Relaxed structures from a DFT study of these cases:
- SiH2I2 adsorbed on amorphous Si3N4 with 4.3 NH2 and 4.3 NH per nm²
- the reaction N-H* + SiH2I2 → N-SiH2I* + HI on amorphous Si3N4 with 4.3 NH2 and 4.3 NH per nm²
- the reaction SiH2I2 → SiH2I* + I* on amorphous Si3N4 with 4.3 NH2 and 4.3 NH per nm²

They can include metastable forms and reference structures, such as a clean host or a free molecule. Learned potentials proposed many of the starting structures, and made any amorphous part.

A slab (H30I2N46Si32), relaxed in r2SCAN+rVV10 with the first 39 atoms held:
110
Lattice="10.7284 0 0 0.5929 10.8538 0 0 0 27.5" pbc="T T F"
H 2.188 4.547 6
H 5.754 2.33 6.18
H 10.494 4.26 6.169
H 3.997 7.335 6.398
H 6.981 8.052 6.418
H 3.483 2.948 6.589
H 6.258 10.457 6.727
H 5.228 4.858 6.786
Si 1.007 4.578 6.898
H 1.956 8.568 7.009
H 10.335 1.802 7.178
N 3.734 6.919 7.282
Si 5.192 1.868 7.478
N 3.711 2.662 7.536
N 8.811 6.255 7.483
H 2.967 10.382 7.474
N 5.474 0.144 7.553
H 8.732 0.884 7.606
H 11.187 8.916 7.608
N 0.959 6.191 7.706
Si 7.428 7.49 7.714
N 8.138 0.096 7.828
Si 4.791 5.75 7.882
Si 2.231 7.385 7.867
N 10.335 8.554 8.019
N 1.193 3.546 8.276
Si 10.277 6.88 8.401
N 3.258 10.443 8.433
Si 10.619 2.415 8.501
N 6.178 6.616 8.522
Si 6.696 0.455 8.708
N 6.376 2.136 8.84
Si 2.89 3.427 8.774
Si 9.291 9.658 8.783
Si 8.696 4.95 8.914
N 7.897 8.588 8.904
N 9.094 3.269 8.985
N 3.942 4.813 9.137
N 2.371 7.853 9.543
Si 2.257 0.799 9.61
N 0.537 1.138 9.558
Si 3.477 9.264 9.638
Si 7.496 3.03 9.837
N 9.8 5.961 9.79
N 7.274 4.741 9.893
N 3.073 2.262 9.997
N 4.98 8.657 10.044
Si 6.644 8.913 10.036
Si 6.417 6.198 10.216
N 7.101 10.527 10.346
N 9.646 10.529 10.309
Si 3.915 5.091 10.822
N 3.407 10.566 10.808
Si 10.528 0.264 10.895
Si 1.962 7.065 11.105
N 7.023 7.59 11.096
N 5.001 6.283 11.234
N 2.289 5.341 11.267
N 7.786 2.457 11.455
Si 10.031 5.744 11.456
Si 8.427 10.339 11.503
Si 3.653 2.446 11.621
N 4.636 3.787 11.592
Si 4.705 7.936 11.636
N 0.96 9.673 11.605
N 10.521 4.11 11.83
N 11.106 7.053 11.76
N 4.742 1.254 12.22
N 3.031 7.986 12.153
N 10.487 1.349 12.268
Si 9.436 2.765 12.275
N 8.945 8.857 12.342
Si 4.369 10.699 12.251
Si 1.46 4.261 12.397
Si 10.622 8.575 12.417
Si 6.45 1.766 12.533
H 5.096 4.004 12.472
N 8.732 6.033 12.533
Si 7.897 7.506 12.546
N 2.226 2.697 12.587
N 5.254 9.258 12.673
Si 2.13 9.36 12.844
N 7.398 0.392 12.896
Si 1.274 1.397 13.231
H 8.511 5.282 13.179
N 2.946 10.819 13.319
H 5.077 9.058 13.655
H 7.838 10.659 13.704
N 6.175 2.86 13.825
N 8.999 3.179 13.91
N 1.583 5.004 13.948
N 0.835 8.821 13.873
H 4.47 5.405 13.975
H 1.229 5.946 14.035
N 7.017 7.451 14.041
H 6.946 3.375 14.225
H 8.606 2.388 14.411
H 9.843 3.432 14.416
H 6.73 8.328 14.448
H 5.446 2.635 14.487
H 0.933 8.175 14.642
H 1.33 4.442 14.75
H 7.52 6.929 14.748
N 0.785 1.84 14.828
H 0.067 1.241 15.218
Si 4.735 5.573 15.407
H 1.56 1.868 15.48
H 6.147 5.498 15.82
I 3.837 7.74 16.131
I 3.7 3.758 16.718

A slab (H30I2N46Si32), relaxed in r2SCAN+rVV10 with the first 39 atoms held:
110
Lattice="10.7284 0 0 0.5929 10.8538 0 0 0 27.5" pbc="T T F"
H 2.188 4.547 6
H 5.754 2.33 6.18
H 10.494 4.26 6.169
H 3.997 7.335 6.398
H 6.981 8.052 6.418
H 3.483 2.948 6.589
H 6.258 10.457 6.727
H 5.228 4.858 6.786
Si 1.007 4.578 6.898
H 1.956 8.568 7.009
H 10.335 1.802 7.178
N 3.734 6.919 7.282
Si 5.192 1.868 7.478
N 3.711 2.662 7.536
N 8.811 6.255 7.483
H 2.967 10.382 7.474
N 5.474 0.144 7.553
H 8.732 0.884 7.606
H 11.187 8.916 7.608
N 0.959 6.191 7.706
Si 7.428 7.49 7.714
N 8.138 0.096 7.828
Si 4.791 5.75 7.882
Si 2.231 7.385 7.867
N 10.335 8.554 8.019
N 1.193 3.546 8.276
Si 10.277 6.88 8.401
N 3.258 10.443 8.433
Si 10.619 2.415 8.501
N 6.178 6.616 8.522
Si 6.696 0.455 8.708
N 6.376 2.136 8.84
Si 2.89 3.427 8.774
Si 9.291 9.658 8.783
Si 8.696 4.95 8.914
N 7.897 8.588 8.904
N 9.094 3.269 8.985
N 3.942 4.813 9.137
N 2.371 7.853 9.543
Si 2.254 0.79 9.621
N 0.533 1.137 9.564
Si 3.491 9.26 9.628
Si 7.494 3.033 9.843
N 9.801 5.946 9.782
N 7.272 4.745 9.885
N 3.077 2.251 9.988
N 4.983 8.631 10.013
Si 6.644 8.92 10.045
Si 6.433 6.206 10.221
N 7.101 10.535 10.344
N 9.644 10.506 10.325
Si 3.938 5.085 10.825
N 3.401 10.545 10.822
Si 10.505 0.3 10.906
Si 1.98 7.043 11.075
N 7.039 7.601 11.115
N 5.017 6.283 11.247
N 2.313 5.336 11.279
Si 10.024 5.735 11.447
N 7.779 2.481 11.464
Si 8.409 10.344 11.524
Si 3.65 2.447 11.613
N 4.645 3.78 11.591
Si 4.719 7.941 11.628
N 11.106 7.062 11.663
N 0.941 9.716 11.658
N 10.524 4.127 11.877
N 3.026 7.975 12.134
N 4.724 1.264 12.234
N 10.468 1.378 12.275
Si 9.41 2.785 12.311
Si 10.617 8.544 12.303
Si 4.362 10.712 12.282
Si 1.462 4.271 12.406
N 8.965 8.868 12.383
Si 6.436 1.78 12.549
H 5.099 3.974 12.485
N 8.712 6.024 12.505
N 2.221 2.7 12.56
Si 7.912 7.514 12.581
N 5.234 9.278 12.613
Si 2.169 9.358 12.795
N 7.33 0.37 12.886
Si 1.254 1.434 13.248
H 8.651 5.374 13.282
N 2.899 10.827 13.331
H 5.695 9.124 13.502
H 7.465 0.017 13.83
N 6.166 2.908 13.809
N 8.982 3.184 13.941
N 1.501 5.129 13.917
N 0.896 8.565 13.868
H 2.412 5.527 14.12
N 7.072 7.631 14.071
H 6.973 3.399 14.172
H 1.127 7.608 14.153
H 10.529 10.66 14.308
H 9.8 3.51 14.444
H 8.603 2.42 14.502
H 6.719 6.793 14.512
H 5.552 2.602 14.552
H 1.225 4.568 14.717
N 0.82 1.976 14.821
H 7.429 8.27 14.771
Si 10.659 9.49 15.186
H 10.741 1.56 15.271
H 9.681 8.415 15.414
H 1.589 1.948 15.481
I 7.971 0.26 16.474
I 1.586 9.611 16.985

A slab (H30I2N46Si32), relaxed in r2SCAN+rVV10 with the first 39 atoms held:
110
Lattice="10.7284 0 0 0.5929 10.8538 0 0 0 27.5" pbc="T T F"
H 2.188 4.547 6
H 5.754 2.33 6.18
H 10.494 4.26 6.169
H 3.997 7.335 6.398
H 6.981 8.052 6.418
H 3.483 2.948 6.589
H 6.258 10.457 6.727
H 5.228 4.858 6.786
Si 1.007 4.578 6.898
H 1.956 8.568 7.009
H 10.335 1.802 7.178
N 3.734 6.919 7.282
Si 5.192 1.868 7.478
N 3.711 2.662 7.536
N 8.811 6.255 7.483
H 2.967 10.382 7.474
N 5.474 0.144 7.553
H 8.732 0.884 7.606
H 11.187 8.916 7.608
N 0.959 6.191 7.706
Si 7.428 7.49 7.714
N 8.138 0.096 7.828
Si 4.791 5.75 7.882
Si 2.231 7.385 7.867
N 10.335 8.554 8.019
N 1.193 3.546 8.276
Si 10.277 6.88 8.401
N 3.258 10.443 8.433
Si 10.619 2.415 8.501
N 6.178 6.616 8.522
Si 6.696 0.455 8.708
N 6.376 2.136 8.84
Si 2.89 3.427 8.774
Si 9.291 9.658 8.783
Si 8.696 4.95 8.914
N 7.897 8.588 8.904
N 9.094 3.269 8.985
N 3.942 4.813 9.137
N 2.371 7.853 9.543
Si 2.258 0.795 9.616
N 0.536 1.137 9.564
Si 3.485 9.261 9.629
Si 7.497 3.03 9.837
N 9.804 5.959 9.788
N 7.273 4.74 9.889
N 3.076 2.259 9.995
N 4.978 8.626 9.999
Si 6.638 8.915 10.039
Si 6.425 6.199 10.216
N 7.1 10.529 10.341
N 9.644 10.514 10.318
Si 3.917 5.099 10.823
N 3.419 10.558 10.81
Si 10.522 0.268 10.902
Si 1.961 7.068 11.101
N 7.042 7.588 11.095
N 5.013 6.284 11.247
N 2.29 5.347 11.265
N 7.79 2.465 11.458
Si 10.037 5.74 11.45
Si 8.419 10.335 11.51
Si 3.652 2.449 11.618
N 4.63 3.794 11.596
Si 4.699 7.943 11.614
N 0.96 9.685 11.624
N 10.53 4.112 11.835
N 11.107 7.055 11.763
N 3.031 7.992 12.143
N 4.741 1.27 12.233
N 10.48 1.353 12.276
Si 9.434 2.774 12.278
Si 4.382 10.706 12.257
Si 1.47 4.261 12.397
Si 10.632 8.574 12.426
N 8.955 8.863 12.384
Si 6.448 1.78 12.537
H 5.077 4.021 12.479
N 8.721 6.017 12.508
Si 7.916 7.504 12.546
N 2.224 2.692 12.577
N 5.263 9.277 12.579
Si 2.146 9.364 12.84
N 7.375 0.392 12.888
Si 1.271 1.4 13.229
H 8.595 5.329 13.242
N 2.948 10.828 13.323
H 5.761 9.113 13.448
H 7.848 10.684 13.718
N 6.197 2.876 13.826
N 9.01 3.187 13.917
N 0.861 8.802 13.888
N 1.617 4.972 13.957
N 7.026 7.621 14.029
H 1.287 5.918 14.077
H 6.935 3.461 14.185
H 6.428 6.845 14.284
H 8.591 2.412 14.423
H 5.402 2.765 14.434
H 9.857 3.431 14.422
H 0.99 8.096 14.599
H 1.375 4.39 14.747
N 0.803 1.842 14.837
H 7.568 7.905 14.835
H 10.743 1.32 15.199
H 1.565 1.752 15.5
I 5.281 10.822 16.036
I 9.28 10.142 16.166
Si 6.745 0.236 17.329
H 6.993 1.68 17.525
H 7.18 10.396 18.623

A slab (H30I2N46Si32), relaxed in r2SCAN+rVV10 with the first 39 atoms held:
110
Lattice="10.7284 0 0 0.5929 10.8538 0 0 0 27.5" pbc="T T F"
H 2.188 4.547 6
H 5.754 2.33 6.18
H 10.494 4.26 6.169
H 3.997 7.335 6.398
H 6.981 8.052 6.418
H 3.483 2.948 6.589
H 6.258 10.457 6.727
H 5.228 4.858 6.786
Si 1.007 4.578 6.898
H 1.956 8.568 7.009
H 10.335 1.802 7.178
N 3.734 6.919 7.282
Si 5.192 1.868 7.478
N 3.711 2.662 7.536
N 8.811 6.255 7.483
H 2.967 10.382 7.474
N 5.474 0.144 7.553
H 8.732 0.884 7.606
H 11.187 8.916 7.608
N 0.959 6.191 7.706
Si 7.428 7.49 7.714
N 8.138 0.096 7.828
Si 4.791 5.75 7.882
Si 2.231 7.385 7.867
N 10.335 8.554 8.019
N 1.193 3.546 8.276
Si 10.277 6.88 8.401
N 3.258 10.443 8.433
Si 10.619 2.415 8.501
N 6.178 6.616 8.522
Si 6.696 0.455 8.708
N 6.376 2.136 8.84
Si 2.89 3.427 8.774
Si 9.291 9.658 8.783
Si 8.696 4.95 8.914
N 7.897 8.588 8.904
N 9.094 3.269 8.985
N 3.942 4.813 9.137
N 2.371 7.853 9.543
Si 2.277 0.801 9.611
N 0.557 1.153 9.561
Si 3.479 9.259 9.635
Si 7.488 3.042 9.825
N 9.8 5.951 9.785
N 7.272 4.745 9.891
N 3.104 2.267 9.993
N 4.978 8.638 10.005
Si 6.633 8.92 10.041
Si 6.414 6.207 10.221
N 7.109 10.537 10.339
N 9.654 10.563 10.295
Si 3.912 5.088 10.826
N 3.421 10.567 10.804
Si 10.546 0.271 10.889
Si 1.969 7.061 11.109
N 7.02 7.598 11.108
N 4.991 6.291 11.218
N 2.287 5.327 11.286
N 7.756 2.484 11.475
Si 10.011 5.778 11.452
Si 8.445 10.343 11.486
Si 3.637 2.47 11.626
Si 4.699 7.944 11.627
N 0.97 9.691 11.604
N 4.65 3.809 11.678
N 11.104 7.069 11.721
N 10.449 4.131 11.896
N 3.031 8.004 12.132
N 4.718 1.268 12.214
Si 9.425 2.751 12.242
N 10.484 1.364 12.259
N 8.971 8.891 12.319
Si 4.351 10.698 12.264
Si 1.415 4.275 12.432
Si 10.64 8.581 12.406
Si 6.411 1.728 12.475
N 8.706 6.075 12.51
N 2.207 2.716 12.555
H 4.777 4.206 12.617
Si 7.902 7.565 12.56
N 5.255 9.289 12.591
N 7.373 0.382 12.892
Si 2.13 9.357 12.852
Si 1.29 1.421 13.246
N 2.921 10.837 13.319
H 8.889 5.693 13.435
H 5.743 9.121 13.471
H 7.72 10.579 13.626
N 0.844 8.798 13.866
N 6.275 2.595 14.049
N 8.963 2.718 14.034
H 7.245 4.813 14.005
N 1.305 4.884 13.996
H 8.648 1.736 14.081
H 5.479 3.257 14.137
N 7.082 7.786 14.055
H 6.368 7.1 14.315
H 0.477 5.324 14.373
H 9.894 2.672 14.535
H 2.142 5.135 14.514
H 0.944 8.091 14.581
H 6.022 1.868 14.722
N 0.789 1.898 14.831
H 7.721 7.839 14.843
Si 7.667 3.719 14.863
H 1.312 2.684 15.205
I 4.572 5.341 15.198
H 0.728 1.159 15.521
H 7.346 3.17 16.187
I 9.31 5.448 16.166

A slab (H30I2N46Si32), relaxed in r2SCAN+rVV10 with the first 39 atoms held:
110
Lattice="10.7284 0 0 0.5929 10.8538 0 0 0 27.5" pbc="T T F"
H 2.188 4.547 6
H 5.754 2.33 6.18
H 10.494 4.26 6.169
H 3.997 7.335 6.398
H 6.981 8.052 6.418
H 3.483 2.948 6.589
H 6.258 10.457 6.727
H 5.228 4.858 6.786
Si 1.007 4.578 6.898
H 1.956 8.568 7.009
H 10.335 1.802 7.178
N 3.734 6.919 7.282
Si 5.192 1.868 7.478
N 3.711 2.662 7.536
N 8.811 6.255 7.483
H 2.967 10.382 7.474
N 5.474 0.144 7.553
H 8.732 0.884 7.606
H 11.187 8.916 7.608
N 0.959 6.191 7.706
Si 7.428 7.49 7.714
N 8.138 0.096 7.828
Si 4.791 5.75 7.882
Si 2.231 7.385 7.867
N 10.335 8.554 8.019
N 1.193 3.546 8.276
Si 10.277 6.88 8.401
N 3.258 10.443 8.433
Si 10.619 2.415 8.501
N 6.178 6.616 8.522
Si 6.696 0.455 8.708
N 6.376 2.136 8.84
Si 2.89 3.427 8.774
Si 9.291 9.658 8.783
Si 8.696 4.95 8.914
N 7.897 8.588 8.904
N 9.094 3.269 8.985
N 3.942 4.813 9.137
N 2.371 7.853 9.543
Si 2.261 0.793 9.615
N 0.541 1.141 9.562
Si 3.489 9.262 9.631
Si 7.494 3.031 9.839
N 9.805 5.96 9.79
N 7.275 4.743 9.891
N 3.076 2.261 9.995
N 4.98 8.626 10.002
Si 6.64 8.917 10.044
Si 6.429 6.206 10.22
N 7.103 10.531 10.341
N 9.646 10.529 10.31
Si 3.933 5.098 10.82
N 3.426 10.56 10.807
Si 10.527 0.265 10.896
Si 1.961 7.084 11.103
N 7.038 7.593 11.106
N 5.013 6.289 11.245
N 2.307 5.352 11.286
N 7.783 2.462 11.46
Si 10.017 5.755 11.455
Si 8.426 10.336 11.506
Si 3.672 2.443 11.609
N 4.644 3.791 11.589
Si 4.704 7.948 11.623
N 0.968 9.675 11.598
N 10.517 4.118 11.846
N 11.111 7.047 11.779
N 3.031 7.998 12.143
N 4.742 1.261 12.229
N 10.488 1.36 12.267
Si 9.411 2.758 12.292
Si 1.453 4.229 12.31
Si 4.375 10.704 12.266
Si 10.635 8.585 12.428
N 8.964 8.864 12.353
Si 6.449 1.768 12.546
H 5.108 4.007 12.468
N 8.708 6.021 12.517
N 2.234 2.711 12.569
Si 7.914 7.52 12.566
N 5.255 9.279 12.594
Si 2.139 9.376 12.845
N 7.384 0.383 12.891
Si 1.272 1.409 13.227
H 8.586 5.334 13.255
N 2.935 10.846 13.311
H 5.757 9.102 13.461
H 7.885 10.686 13.731
N 6.168 2.842 13.835
N 8.982 3.197 13.908
H 1.086 5.941 13.876
H 3.829 5.854 13.896
N 0.851 8.834 13.872
N 1.483 5.003 13.966
N 7.076 7.704 14.056
H 6.79 3.556 14.179
H 8.373 2.546 14.39
H 5.362 2.73 14.429
H 6.543 6.928 14.444
H 9.817 3.274 14.48
H 0.851 4.482 14.577
H 0.935 8.241 14.687
N 0.796 1.919 14.811
H 7.639 8.085 14.806
Si 3.187 5.155 15.022
H 10.795 1.347 15.224
H 3.199 3.69 15.191
H 1.57 1.946 15.466
I 5.544 5.27 16.389
I 1.964 6.478 16.747

A slab (H28N46Si31), relaxed in r2SCAN+rVV10 with the first 39 atoms held:
105
Lattice="10.7284 0 0 0.5929 10.8538 0 0 0 27.5" pbc="T T F"
H 2.188 4.547 6
H 5.754 2.33 6.18
H 10.494 4.26 6.169
H 3.997 7.335 6.398
H 6.981 8.052 6.418
H 3.483 2.948 6.589
H 6.258 10.457 6.727
H 5.228 4.858 6.786
Si 1.007 4.578 6.898
H 1.956 8.568 7.009
H 10.335 1.802 7.178
N 3.734 6.919 7.282
Si 5.192 1.868 7.478
N 3.711 2.662 7.536
N 8.811 6.255 7.483
H 2.967 10.382 7.474
N 5.474 0.144 7.553
H 8.732 0.884 7.606
H 11.187 8.916 7.608
N 0.959 6.191 7.706
Si 7.428 7.49 7.714
N 8.138 0.096 7.828
Si 4.791 5.75 7.882
Si 2.231 7.385 7.867
N 10.335 8.554 8.019
N 1.193 3.546 8.276
Si 10.277 6.88 8.401
N 3.258 10.443 8.433
Si 10.619 2.415 8.501
N 6.178 6.616 8.522
Si 6.696 0.455 8.708
N 6.376 2.136 8.84
Si 2.89 3.427 8.774
Si 9.291 9.658 8.783
Si 8.696 4.95 8.914
N 7.897 8.588 8.904
N 9.094 3.269 8.985
N 3.942 4.813 9.137
N 2.371 7.853 9.543
Si 2.261 0.795 9.617
N 0.538 1.136 9.561
Si 3.486 9.261 9.628
Si 7.497 3.029 9.837
N 9.8 5.962 9.785
N 7.273 4.739 9.889
N 3.072 2.263 10.001
N 4.979 8.624 9.999
Si 6.638 8.917 10.039
Si 6.425 6.198 10.215
N 7.101 10.53 10.345
N 9.644 10.518 10.316
Si 3.917 5.097 10.823
N 3.428 10.558 10.807
Si 10.524 0.268 10.898
Si 1.961 7.069 11.098
N 7.037 7.588 11.096
N 5.013 6.282 11.248
N 2.292 5.347 11.27
Si 10.039 5.743 11.446
N 7.79 2.459 11.457
Si 8.424 10.338 11.511
Si 3.647 2.448 11.628
N 4.624 3.793 11.602
Si 4.701 7.942 11.614
N 0.966 9.683 11.613
N 10.531 4.111 11.813
N 11.107 7.057 11.751
N 3.033 7.987 12.147
N 4.74 1.27 12.244
N 10.478 1.355 12.268
Si 9.439 2.778 12.273
Si 4.38 10.704 12.261
Si 1.457 4.262 12.396
Si 10.636 8.575 12.421
N 8.958 8.864 12.375
Si 6.452 1.777 12.538
H 5.093 4.015 12.475
N 8.719 6.016 12.5
Si 7.921 7.506 12.538
N 2.217 2.694 12.594
N 5.265 9.275 12.585
Si 2.144 9.364 12.841
N 7.385 0.391 12.9
Si 1.264 1.388 13.232
H 8.613 5.34 13.248
N 2.948 10.827 13.316
H 5.76 9.114 13.454
H 7.843 10.668 13.717
N 6.205 2.885 13.82
N 9.033 3.22 13.908
N 0.859 8.805 13.876
N 1.463 4.989 13.96
H 1.736 5.957 14.039
N 7.042 7.631 14.036
H 6.965 3.443 14.18
H 6.425 6.86 14.262
H 9.865 3.557 14.385
H 8.659 2.456 14.459
H 5.435 2.752 14.455
H 0.95 8.117 14.609
H 1.79 4.436 14.736
N 0.776 1.77 14.846
H 7.636 7.808 14.836
H 10.667 1.282 15.137
H 1.499 1.562 15.524

A slab (H28N46Si31), relaxed in r2SCAN+rVV10 with the first 39 atoms held:
105
Lattice="10.7284 0 0 0.5929 10.8538 0 0 0 27.5" pbc="T T F"
H 2.188 4.547 6
H 5.754 2.33 6.18
H 10.494 4.26 6.169
H 3.997 7.335 6.398
H 6.981 8.052 6.418
H 3.483 2.948 6.589
H 6.258 10.457 6.727
H 5.228 4.858 6.786
Si 1.007 4.578 6.898
H 1.956 8.568 7.009
H 10.335 1.802 7.178
N 3.734 6.919 7.282
Si 5.192 1.868 7.478
N 3.711 2.662 7.536
N 8.811 6.255 7.483
H 2.967 10.382 7.474
N 5.474 0.144 7.553
H 8.732 0.884 7.606
H 11.187 8.916 7.608
N 0.959 6.191 7.706
Si 7.428 7.49 7.714
N 8.138 0.096 7.828
Si 4.791 5.75 7.882
Si 2.231 7.385 7.867
N 10.335 8.554 8.019
N 1.193 3.546 8.276
Si 10.277 6.88 8.401
N 3.258 10.443 8.433
Si 10.619 2.415 8.501
N 6.178 6.616 8.522
Si 6.696 0.455 8.708
N 6.376 2.136 8.84
Si 2.89 3.427 8.774
Si 9.291 9.658 8.783
Si 8.696 4.95 8.914
N 7.897 8.588 8.904
N 9.094 3.269 8.985
N 3.942 4.813 9.137
N 2.371 7.853 9.543
Si 2.262 0.796 9.616
N 0.541 1.135 9.557
Si 3.484 9.262 9.63
Si 7.498 3.028 9.839
N 9.795 5.968 9.782
N 7.276 4.741 9.896
N 3.08 2.261 9.997
N 4.979 8.627 9.998
Si 6.638 8.919 10.039
Si 6.423 6.199 10.214
N 7.104 10.531 10.345
N 9.65 10.518 10.316
Si 3.922 5.09 10.826
N 3.424 10.561 10.811
Si 10.532 0.265 10.899
Si 1.965 7.063 11.103
N 7.031 7.59 11.099
N 5.012 6.282 11.247
N 2.298 5.337 11.284
Si 10.029 5.746 11.438
N 7.794 2.456 11.457
Si 8.429 10.336 11.509
Si 3.653 2.448 11.625
N 4.638 3.788 11.6
Si 4.702 7.944 11.613
N 0.965 9.675 11.613
N 10.509 4.113 11.787
N 11.107 7.047 11.756
N 3.036 7.986 12.143
N 4.739 1.269 12.251
N 10.5 1.357 12.263
Si 9.446 2.757 12.271
Si 4.374 10.705 12.269
Si 1.427 4.235 12.366
Si 10.637 8.57 12.423
N 8.96 8.858 12.372
Si 6.457 1.771 12.544
H 5.112 4.003 12.474
N 8.735 6.031 12.521
Si 7.915 7.512 12.542
N 2.217 2.7 12.576
N 5.26 9.276 12.587
Si 2.142 9.356 12.842
N 7.39 0.384 12.897
H 8.509 5.303 13.186
Si 1.278 1.387 13.265
N 2.941 10.816 13.327
H 5.768 9.121 13.451
H 7.9 10.684 13.736
N 6.229 2.893 13.821
N 9.087 3.186 13.921
N 0.861 8.79 13.873
N 1.3 4.842 13.997
N 7.027 7.631 14.033
H 0.958 5.795 14.057
H 7.063 3.318 14.21
H 6.386 6.874 14.238
H 9.848 3.747 14.296
H 8.977 2.38 14.528
H 5.519 2.685 14.506
H 2.159 4.78 14.529
H 0.965 8.125 14.624
H 7.618 7.774 14.843
N 0.854 1.653 14.907
H 0.74 2.609 15.214
H 1.436 1.143 15.555

A slab (H29IN46Si32), relaxed in r2SCAN+rVV10 with the first 39 atoms held:
108
Lattice="10.7284 0 0 0.5929 10.8538 0 0 0 27.5" pbc="T T F"
H 2.188 4.547 6
H 5.754 2.33 6.18
H 10.494 4.26 6.169
H 3.997 7.335 6.398
H 6.981 8.052 6.418
H 3.483 2.948 6.589
H 6.258 10.457 6.727
H 5.228 4.858 6.786
Si 1.007 4.578 6.898
H 1.956 8.568 7.009
H 10.335 1.802 7.178
N 3.734 6.919 7.282
Si 5.192 1.868 7.478
N 3.711 2.662 7.536
N 8.811 6.255 7.483
H 2.967 10.382 7.474
N 5.474 0.144 7.553
H 8.732 0.884 7.606
H 11.187 8.916 7.608
N 0.959 6.191 7.706
Si 7.428 7.49 7.714
N 8.138 0.096 7.828
Si 4.791 5.75 7.882
Si 2.231 7.385 7.867
N 10.335 8.554 8.019
N 1.193 3.546 8.276
Si 10.277 6.88 8.401
N 3.258 10.443 8.433
Si 10.619 2.415 8.501
N 6.178 6.616 8.522
Si 6.696 0.455 8.708
N 6.376 2.136 8.84
Si 2.89 3.427 8.774
Si 9.291 9.658 8.783
Si 8.696 4.95 8.914
N 7.897 8.588 8.904
N 9.094 3.269 8.985
N 3.942 4.813 9.137
N 2.371 7.853 9.543
Si 2.265 0.796 9.616
N 0.542 1.136 9.552
Si 3.486 9.26 9.628
Si 7.498 3.029 9.84
N 9.795 5.97 9.784
N 7.275 4.74 9.893
N 3.076 2.263 10.002
N 4.979 8.624 9.998
Si 6.638 8.918 10.04
Si 6.424 6.2 10.217
N 7.099 10.532 10.344
N 9.642 10.524 10.315
Si 3.919 5.089 10.827
N 3.433 10.56 10.809
Si 10.529 0.269 10.884
Si 1.968 7.055 11.099
N 7.033 7.592 11.101
N 5.011 6.28 11.246
N 2.295 5.333 11.284
Si 10.03 5.747 11.441
N 7.793 2.457 11.46
Si 8.421 10.348 11.51
Si 3.647 2.447 11.633
N 4.63 3.788 11.607
Si 4.704 7.941 11.613
N 0.978 9.669 11.564
N 10.513 4.114 11.789
N 11.112 7.055 11.75
N 3.032 7.985 12.14
N 4.741 1.271 12.255
N 10.488 1.352 12.257
Si 9.444 2.766 12.271
Si 4.386 10.703 12.265
Si 1.428 4.238 12.39
Si 10.632 8.581 12.374
N 8.961 8.869 12.37
Si 6.456 1.779 12.55
H 5.103 4.007 12.48
N 8.726 6.03 12.508
Si 7.913 7.514 12.55
N 2.212 2.689 12.593
N 5.263 9.272 12.588
Si 2.15 9.363 12.807
N 7.385 0.389 12.903
H 8.584 5.351 13.245
Si 1.265 1.369 13.252
N 2.944 10.81 13.315
H 5.78 9.117 13.448
H 7.873 10.677 13.733
N 6.222 2.901 13.821
N 9.093 3.207 13.916
N 0.858 8.785 13.856
N 1.297 4.829 14.006
N 7.027 7.644 14.034
H 7.026 3.392 14.19
H 0.959 5.773 14.151
H 6.326 6.93 14.199
H 9.849 3.757 14.318
H 8.842 2.451 14.541
H 5.505 2.715 14.505
H 2.088 4.663 14.613
N 0.801 1.474 14.898
H 7.63 7.678 14.851
H 0.264 2.257 15.233
Si 11.089 9.138 15.422
H 1.541 1.252 15.549
H 9.959 10.087 15.519
H 1.479 9.502 16.314
I 10.079 7.085 16.473
